Relaxed structures: Fm-3m InTe(111) on P63/mmc SrAgP(0001)

2 cells of InTe(111) on 2 of SrAgP(0001), with [10-1] along [2-1-10]; the film is strained by +0.3% and +0.3% in the plane and −0.2% along its normal. The learned potential PET-MAD placed the film on the substrate, for up to three pairs of terminations. DFT then relaxed up to 6 Å on each side of the interface, with the rest of the substrate held and the rest of the film rigid, and the same atoms of each slab alone.

The interface (12 Ag, 8 In, 12 P, 12 Sr and 8 Te atoms), relaxed in r2SCAN+rVV10:
52
Lattice="-2.197 3.8053 0 -6.591 -3.8053 0 0 0 51.84" pbc="T T F"
Sr -6.504 -3.753 6.502
P -2.196 1.269 8.029
Ag -4.511 2.468 7.955
Ag -6.507 -1.219 8.243
P -4.428 -2.555 8.391
Sr -4.352 0.024 10.192
Sr -2.23 3.785 10.253
Ag -4.394 -2.537 12.281
P -6.591 -1.268 12.281
P -2.197 -1.268 12.281
Ag -2.197 1.268 12.281
Sr -4.394 0 14.344
Sr 0 0 14.344
P -4.394 -2.537 16.407
Ag -6.591 -1.268 16.407
Ag -2.197 -1.268 16.407
P -2.197 1.268 16.407
Sr -4.394 0 18.469
Sr 0 0 18.469
Ag -4.394 -2.537 20.532
P -6.591 -1.268 20.532
P -2.197 -1.268 20.532
Ag -2.197 1.268 20.532
Sr -4.394 0 22.595
Sr 0 0 22.595
P -4.394 -2.537 24.658
Ag -6.591 -1.268 24.658
Ag -2.197 -1.268 24.658
P -2.197 1.268 24.658
Sr -4.346 0.028 26.733
Sr -0.042 -0.024 26.781
P -6.549 -1.244 28.569
Ag -4.437 -2.562 28.767
P -2.208 -1.275 28.816
Ag -2.078 1.338 29.071
Sr -4.463 -0.04 30.724
Te -2.126 1.309 32.816
Te -4.355 -2.514 32.962
In -0.022 -0.013 34.387
In -4.279 0.067 34.503
Te -6.575 -1.257 36.322
Te -2.153 -1.242 36.368
In -4.382 -2.528 38.044
In -2.185 1.277 38.044
Te -6.579 -3.796 39.828
Te -4.382 0.009 39.828
In -6.577 -1.26 41.647
In -2.183 -1.26 41.647
Te -4.382 -2.527 43.443
Te -2.185 1.278 43.443
In -6.581 -3.796 45.382
In -4.384 0.009 45.382

The strained slab of Fm-3m InTe(111) alone (8 In and 8 Te atoms), relaxed in r2SCAN+rVV10:
16
Lattice="-2.197 3.8053 0 -6.591 -3.8053 0 0 0 25.6" pbc="T T F"
Te -6.457 1.329 6.581
Te -2.063 1.327 6.581
In -8.661 0.055 7.973
In -4.268 0.056 7.975
Te -6.519 -1.221 10.046
Te -2.123 -1.222 10.046
In -4.32 -2.49 11.697
In -2.123 1.315 11.697
Te -6.517 -3.758 13.482
Te -4.32 0.047 13.482
In -6.516 -1.223 15.301
In -2.122 -1.223 15.301
Te -4.321 -2.49 17.097
Te -2.124 1.316 17.097
In -6.52 -3.759 19.036
In -4.323 0.047 19.036

The interface (12 Ag, 8 In, 12 P, 12 Sr and 8 Te atoms), relaxed in r2SCAN+rVV10:
52
Lattice="-2.197 3.8053 0 -6.591 -3.8053 0 0 0 53.76" pbc="T T F"
Ag -4.009 2.758 7.309
P -2.261 1.231 7.927
Sr -2.298 3.746 9.617
Sr -4.298 0.056 9.711
Ag -4.408 -2.545 11.638
P -6.574 -1.258 11.676
Ag -2.17 1.282 11.721
P -2.208 -1.274 11.775
Sr -4.394 0 13.762
Sr 0 0 13.762
P -4.394 -2.537 15.825
Ag -6.591 -1.268 15.825
Ag -2.197 -1.268 15.825
P -2.197 1.268 15.825
Sr -4.394 0 17.888
Sr 0 0 17.888
Ag -4.394 -2.537 19.951
P -6.591 -1.268 19.951
P -2.197 -1.268 19.951
Ag -2.197 1.268 19.951
Sr -4.394 0 22.013
Sr 0 0 22.013
P -4.394 -2.537 24.076
Ag -6.591 -1.268 24.076
Ag -2.197 -1.268 24.076
P -2.197 1.268 24.076
Sr -4.394 0 26.139
Sr 0 0 26.139
P -6.6 -1.273 28.174
P -2.19 -1.264 28.225
Ag -2.204 1.265 28.224
Ag -4.408 -2.544 28.252
Sr -4.405 -0.006 30.266
Sr -0.034 -0.018 30.269
P -4.45 -2.568 31.838
Ag -6.498 -1.213 32.464
In -2.212 1.259 33.28
In -4.116 -2.374 34.339
Te -1.771 -1.023 35.121
Te -6.521 -1.226 35.489
In -4.196 0.116 37.582
In -6.385 -3.686 37.754
Te -4.195 -2.42 39.464
Te -1.998 1.385 39.464
In -6.391 -1.152 41.249
In -1.998 -1.152 41.249
Te -6.395 -3.687 42.91
Te -4.198 0.118 42.91
In -6.376 1.38 45.002
In -1.982 1.38 45.002
Te -6.378 -1.156 46.376
Te -4.181 2.649 46.376

The strained slab of Fm-3m InTe(111) alone (8 In and 8 Te atoms), relaxed in r2SCAN+rVV10:
16
Lattice="-2.197 3.8053 0 -6.591 -3.8053 0 0 0 25.6" pbc="T T F"
In -6.368 1.393 6.58
In -1.975 1.394 6.58
Te -6.392 -1.155 8.497
Te -4.195 2.65 8.497
In -8.574 0.121 10.305
In -4.18 0.122 10.305
Te -4.188 -2.418 12.121
Te -1.991 1.387 12.121
In -6.385 -1.15 13.906
In -1.991 -1.149 13.906
Te -6.388 -3.685 15.566
Te -4.192 0.12 15.566
In -6.37 1.382 17.659
In -1.976 1.383 17.659
Te -6.371 -1.154 19.033
Te -4.174 2.652 19.033

The interface (12 Ag, 8 In, 12 P, 12 Sr and 8 Te atoms), relaxed in r2SCAN+rVV10:
52
Lattice="-2.197 3.8053 0 -6.591 -3.8053 0 0 0 51.84" pbc="T T F"
Sr -6.504 -3.753 6.816
P -2.196 1.269 8.343
Ag -4.511 2.468 8.269
Ag -6.507 -1.219 8.557
P -4.428 -2.555 8.705
Sr -4.352 0.024 10.506
Sr -2.23 3.785 10.567
Ag -4.394 -2.537 12.595
P -6.591 -1.268 12.595
P -2.197 -1.268 12.595
Ag -2.197 1.268 12.595
Sr -4.394 0 14.658
Sr 0 0 14.658
P -4.394 -2.537 16.721
Ag -6.591 -1.268 16.721
Ag -2.197 -1.268 16.721
P -2.197 1.268 16.721
Sr -4.394 0 18.783
Sr 0 0 18.783
Ag -4.394 -2.537 20.846
P -6.591 -1.268 20.846
P -2.197 -1.268 20.846
Ag -2.197 1.268 20.846
Sr -4.394 0 22.909
Sr 0 0 22.909
P -4.394 -2.537 24.972
Ag -6.591 -1.268 24.972
Ag -2.197 -1.268 24.972
P -2.197 1.268 24.972
Sr -8.764 0.013 27.036
Sr -4.38 0.008 27.043
P -6.512 -1.224 28.832
Ag -2.171 1.282 29.087
P -4.4 2.532 29.164
Ag -6.636 1.241 29.414
Sr -4.068 0.187 31.219
In -7.301 -1.681 31.291
In -7.112 0.966 32.864
Te -4.727 -0.193 34.49
Te -2.543 3.603 34.575
In -7.034 -1.526 36.233
In -2.606 -1.504 36.324
Te -4.803 -2.771 38.078
Te -2.606 1.034 38.078
In -4.803 -0.234 39.862
In -0.409 -0.234 39.862
Te -6.999 -1.499 41.523
Te -2.605 -1.499 41.523
In -7.003 1.018 43.615
In -2.61 1.018 43.615
Te -4.806 -0.248 44.989
Te -2.609 3.557 44.989
